Relaxed surfaces of RbLaThTiO6 (P4/nmm)

Miller indices refer to the conventional cell with roughly a = 3.9 Å, c = 19.5 Å. A slab's termination, or an adsorbate's site, needn't be the most stable one. Unless it was free, the lattice is the bulk crystal's, which may come from another functional.

A (001) slab (2 La, 12 O, 2 Rb, 2 Th and 2 Ti atoms), relaxed in r2SCAN:
20
Lattice="3.9575 0 0 0 3.9575 0 0 0 32.6343" pbc="T T F"
Rb 2.968 2.968 7.962
O 0.989 0.989 8.257
Ti 0.989 0.989 9.97
O 2.968 0.989 10.414
O 0.989 2.968 10.414
La 2.968 2.968 12.214
O 2.968 0.989 13.517
O 0.989 2.968 13.517
Th 0.989 0.989 14.916
O 2.968 0.989 16.317
O 0.989 2.968 16.317
Th 2.968 2.968 17.718
O 2.968 0.989 19.118
O 0.989 2.968 19.118
La 0.989 0.989 20.42
O 2.968 0.989 22.221
O 0.989 2.968 22.221
Ti 2.968 2.968 22.665
O 2.968 2.968 24.377
Rb 0.989 0.989 24.672

A (102) slab (6 La, 36 O, 6 Rb, 6 Th and 6 Ti atoms), relaxed in r2SCAN:
60
Lattice="3.9575 0 0 0 20.9918 0 0 0 27.9431" pbc="T T F"
O 2.968 4.968 7.949
Ti 0.989 5.361 8.374
O 0.989 1.48 8.695
O 0.989 6.971 8.884
La 2.968 2.597 9.177
O 2.968 19.217 9.476
Rb 0.989 10.11 9.661
O 0.989 4.313 9.881
Th 0.989 20.454 10.043
O 0.989 15.985 10.081
O 2.968 0.76 10.56
Th 2.968 17.184 10.694
Rb 2.968 6.698 10.816
O 2.968 12.263 10.928
La 0.989 13.965 11.349
O 0.989 18.461 11.301
O 2.968 3.566 11.63
O 2.968 9.495 11.559
Ti 0.989 3.977 11.937
O 2.968 15.142 11.918
Ti 2.968 11.076 12.312
O 0.989 20.983 12.353
O 0.989 5.576 12.565
O 0.989 11.398 12.627
La 2.968 1.219 12.907
O 2.968 17.665 13.053
Rb 0.989 8.46 13.397
O 0.989 2.852 13.47
O 0.989 14.299 13.69
Th 0.989 18.943 13.656
Th 2.968 15.58 14.287
O 2.968 20.223 14.253
Rb 2.968 5.071 14.546
O 2.968 10.679 14.473
O 0.989 16.858 14.891
La 0.989 12.311 15.036
O 2.968 2.133 15.316
O 2.968 7.955 15.378
Ti 0.989 2.455 15.632
O 2.968 13.54 15.59
Ti 2.968 9.554 16.006
O 0.989 19.381 16.025
O 0.989 9.965 16.313
O 0.989 4.036 16.384
O 2.968 16.062 16.643
La 2.968 20.557 16.594
O 0.989 1.268 17.015
Rb 0.989 6.833 17.127
Th 0.989 17.339 17.249
O 0.989 12.771 17.383
Th 2.968 14.069 17.9
O 2.968 18.537 17.862
O 2.968 9.218 18.062
Rb 2.968 3.421 18.282
O 0.989 15.306 18.467
La 0.989 10.933 18.766
O 2.968 6.56 19.059
O 2.968 12.051 19.248
Ti 2.968 8.17 19.569
O 0.989 8.563 19.994

A (103) slab (8 La, 48 O, 8 Rb, 8 Th and 8 Ti atoms), relaxed in r2SCAN:
80
Lattice="3.9575 0 0 0 22.7809 0 0 0 29.6877" pbc="T T F"
Rb 0.989 9.564 7.93
O 2.968 2.264 8.57
O 0.989 21.544 8.757
O 2.968 18.228 9.027
Ti 0.989 2.579 9.057
O 0.989 14.956 9.124
O 2.968 11.198 9.391
La 2.968 22.555 9.43
O 2.968 8.405 9.513
O 0.989 4.09 9.797
Th 0.989 19.348 9.789
Th 2.968 16.032 9.928
La 0.989 12.773 10.094
O 0.989 1.341 10.41
O 2.968 20.548 10.509
Ti 2.968 9.774 10.577
O 0.989 17.202 10.721
Rb 0.989 6.837 10.835
O 2.968 13.849 10.831
O 0.989 10.06 10.901
Rb 2.968 3.551 11.677
O 2.968 0.364 12.044
O 0.989 19.542 12.15
O 2.968 16.143 12.326
Ti 0.989 0.713 12.409
O 0.989 12.727 12.438
O 2.968 9.034 12.586
O 2.968 6.166 12.93
La 2.968 20.632 12.901
Th 0.989 17.299 13.123
Th 2.968 13.888 13.238
O 0.989 2.207 13.251
La 0.989 10.539 13.431
Ti 2.968 7.621 13.842
O 0.989 22.169 13.788
O 2.968 18.48 13.861
O 0.989 15.058 14.005
O 2.968 11.667 14.147
O 0.989 7.947 14.211
Rb 0.989 4.883 14.548
Rb 2.968 1.398 15.14
O 0.989 17.394 15.54
O 2.968 21.115 15.477
O 2.968 14.003 15.683
O 0.989 10.581 15.827
Ti 0.989 21.44 15.846
O 2.968 6.892 15.9
La 2.968 18.523 16.256
O 2.968 4.073 16.437
Th 0.989 15.174 16.45
Th 2.968 11.763 16.565
O 0.989 0.115 16.758
La 0.989 8.43 16.787
O 0.989 20.028 17.102
O 2.968 16.334 17.249
Ti 2.968 5.568 17.279
O 0.989 12.919 17.361
O 2.968 9.52 17.538
O 0.989 5.917 17.644
Rb 0.989 2.729 18.011
O 2.968 19.002 18.786
O 0.989 15.213 18.857
Rb 2.968 22.224 18.853
O 2.968 11.859 18.966
Ti 0.989 19.287 19.11
O 0.989 8.513 19.179
O 2.968 4.94 19.278
La 2.968 16.289 19.594
Th 0.989 13.03 19.76
O 2.968 2.191 19.891
Th 2.968 9.713 19.899
O 0.989 20.657 20.175
La 0.989 6.506 20.258
O 0.989 17.863 20.296
Ti 2.968 3.702 20.63
O 2.968 14.106 20.564
O 0.989 10.833 20.661
O 2.968 7.518 20.93
O 0.989 4.016 21.117
Rb 2.968 19.497 21.758

A (101) slab (6 La, 36 O, 6 Rb, 6 Th and 6 Ti atoms), relaxed in r2SCAN:
60
Lattice="3.9575 0 0 0 19.8412 0 0 0 28.3558" pbc="T T F"
O 0.989 2.124 8.044
La 2.968 3.362 8.384
O 0.989 5.007 8.795
Rb 2.968 7.499 8.907
O 2.968 18.988 9.407
Th 0.989 0.453 9.733
O 2.968 10.394 9.739
O 0.989 12.546 9.946
O 2.968 1.85 10.014
Ti 2.968 12.048 10.108
O 2.968 4.743 10.641
Ti 0.989 5.213 10.619
O 0.989 15.97 10.58
O 0.989 6.94 10.848
Th 2.968 17.219 10.971
O 0.989 18.59 11.349
Rb 0.989 9.703 11.525
O 0.989 1.402 11.915
O 2.968 12.244 11.942
La 0.989 14.155 12.11
La 2.968 2.695 12.266
O 2.968 15.347 12.497
O 0.989 4.373 12.591
Rb 2.968 6.825 12.918
O 2.968 18.069 13.198
O 2.968 9.722 13.531
Th 0.989 19.476 13.573
Ti 2.968 11.412 13.836
O 0.989 11.881 13.84
O 2.968 0.963 13.924
O 0.989 14.931 14.432
O 2.968 4.014 14.516
Ti 0.989 4.483 14.52
O 0.989 6.172 14.825
Th 2.968 16.26 14.783
O 0.989 17.667 15.158
Rb 0.989 9.07 15.438
O 2.968 11.521 15.764
O 0.989 0.547 15.858
La 0.989 13.199 16.09
La 2.968 1.739 16.246
O 0.989 3.65 16.414
O 2.968 14.492 16.441
Rb 2.968 6.191 16.831
O 2.968 17.146 17.006
Th 0.989 18.517 17.384
O 2.968 8.954 17.508
Ti 2.968 10.681 17.737
O 0.989 11.152 17.715
O 2.968 19.765 17.776
Ti 0.989 3.846 18.247
O 0.989 14.044 18.342
O 2.968 3.348 18.409
O 0.989 5.501 18.617
Th 2.968 15.441 18.623
O 0.989 16.747 18.949
Rb 0.989 8.396 19.449
O 2.968 10.888 19.561
La 0.989 12.532 19.972
O 2.968 13.77 20.312

A (203) slab (12 La, 72 O, 12 Rb, 12 Th and 12 Ti atoms), relaxed in r2SCAN with the first 54 atoms held:
120
Lattice="3.9575 0 0 0 40.6571 0 0 0 29.4044" pbc="T T F"
Rb 0.989 9.148 12.259
O 2.968 29.766 12.347
Th 2.968 16.388 12.4
O 0.989 3.623 12.641
O 2.968 23.952 12.641
O 0.989 17.728 12.81
Ti 0.989 24.378 12.771
Ti 2.968 31.407 12.848
O 2.968 38.057 12.81
O 2.968 11.505 12.978
O 0.989 31.833 12.978
Th 0.989 39.397 13.219
O 0.989 26.019 13.272
Rb 2.968 5.98 13.361
La 0.989 13.226 13.504
O 2.968 0.078 13.628
O 0.989 20.407 13.628
O 2.968 14.472 13.884
O 0.989 34.8 13.884
La 2.968 21.653 14.008
O 2.968 8.86 14.24
Rb 0.989 28.899 14.151
Th 2.968 36.139 14.293
O 2.968 3.045 14.533
O 0.989 23.374 14.533
Ti 0.989 3.471 14.664
Ti 2.968 10.501 14.741
O 2.968 17.15 14.702
O 0.989 37.479 14.702
O 0.989 10.927 14.871
O 2.968 31.256 14.871
Th 0.989 18.491 15.111
O 0.989 5.113 15.165
Rb 2.968 25.731 15.253
La 0.989 32.977 15.397
O 2.968 19.829 15.52
O 0.989 40.158 15.52
O 0.989 13.894 15.777
O 2.968 34.222 15.777
La 2.968 0.746 15.9
Rb 0.989 7.992 16.044
O 2.968 28.61 16.132
Th 2.968 15.232 16.186
O 0.989 2.467 16.426
O 2.968 22.796 16.426
O 0.989 16.573 16.595
Ti 0.989 23.222 16.556
Ti 2.968 30.252 16.633
O 2.968 36.901 16.595
O 2.968 10.349 16.764
O 0.989 30.678 16.764
Th 0.989 38.241 17.004
Rb 2.968 4.824 17.146
O 0.989 24.863 17.057
O 0.989 1.731 7.962
La 2.968 2.942 8.412
O 2.968 24.891 8.776
O 0.989 4.571 8.977
O 2.968 39.242 9.08
Ti 0.989 25.328 9.161
Rb 2.968 7.042 9.37
O 0.989 26.963 9.534
Th 0.989 40.526 9.474
O 0.989 21.481 9.813
O 2.968 1.251 9.863
O 0.989 36.067 10.059
La 2.968 22.629 10.183
Rb 0.989 30.466 10.306
O 2.968 9.97 10.538
Th 2.968 37.312 10.523
O 2.968 4.134 10.763
Ti 0.989 4.629 10.821
O 0.989 24.401 10.759
O 0.989 12.012 11.032
O 2.968 18.316 10.952
O 0.989 38.667 10.964
Ti 2.968 11.559 11.1
O 0.989 6.329 11.238
O 2.968 32.452 11.276
Th 0.989 19.586 11.376
Rb 2.968 27.051 11.469
La 0.989 34.169 11.573
O 0.989 0.657 11.699
O 2.968 20.958 11.739
O 0.989 15.159 11.987
O 2.968 35.432 11.998
La 2.968 1.94 12.13
La 0.989 12.032 17.274
O 0.989 19.197 17.407
O 2.968 39.47 17.418
O 2.968 13.315 17.705
O 0.989 33.671 17.666
La 2.968 20.46 17.831
Rb 0.989 27.578 17.935
Th 2.968 35.043 18.028
O 0.989 22.178 18.128
O 2.968 7.643 18.166
Ti 0.989 2.413 18.304
O 2.968 1.961 18.373
O 2.968 15.963 18.44
O 0.989 36.313 18.452
Ti 2.968 9.344 18.584
O 0.989 9.839 18.641
O 2.968 30.228 18.646
O 0.989 4.002 18.867
Th 0.989 17.317 18.881
Rb 2.968 24.163 19.099
La 0.989 32 19.221
O 2.968 18.562 19.345
O 0.989 12.722 19.541
O 2.968 33.148 19.591
Th 2.968 14.103 19.931
O 2.968 27.666 19.87
Rb 0.989 6.93 20.034
Ti 2.968 29.302 20.244
O 0.989 15.388 20.324
O 2.968 9.402 20.428
O 0.989 29.739 20.628
La 0.989 11.03 20.993
O 2.968 12.242 21.442
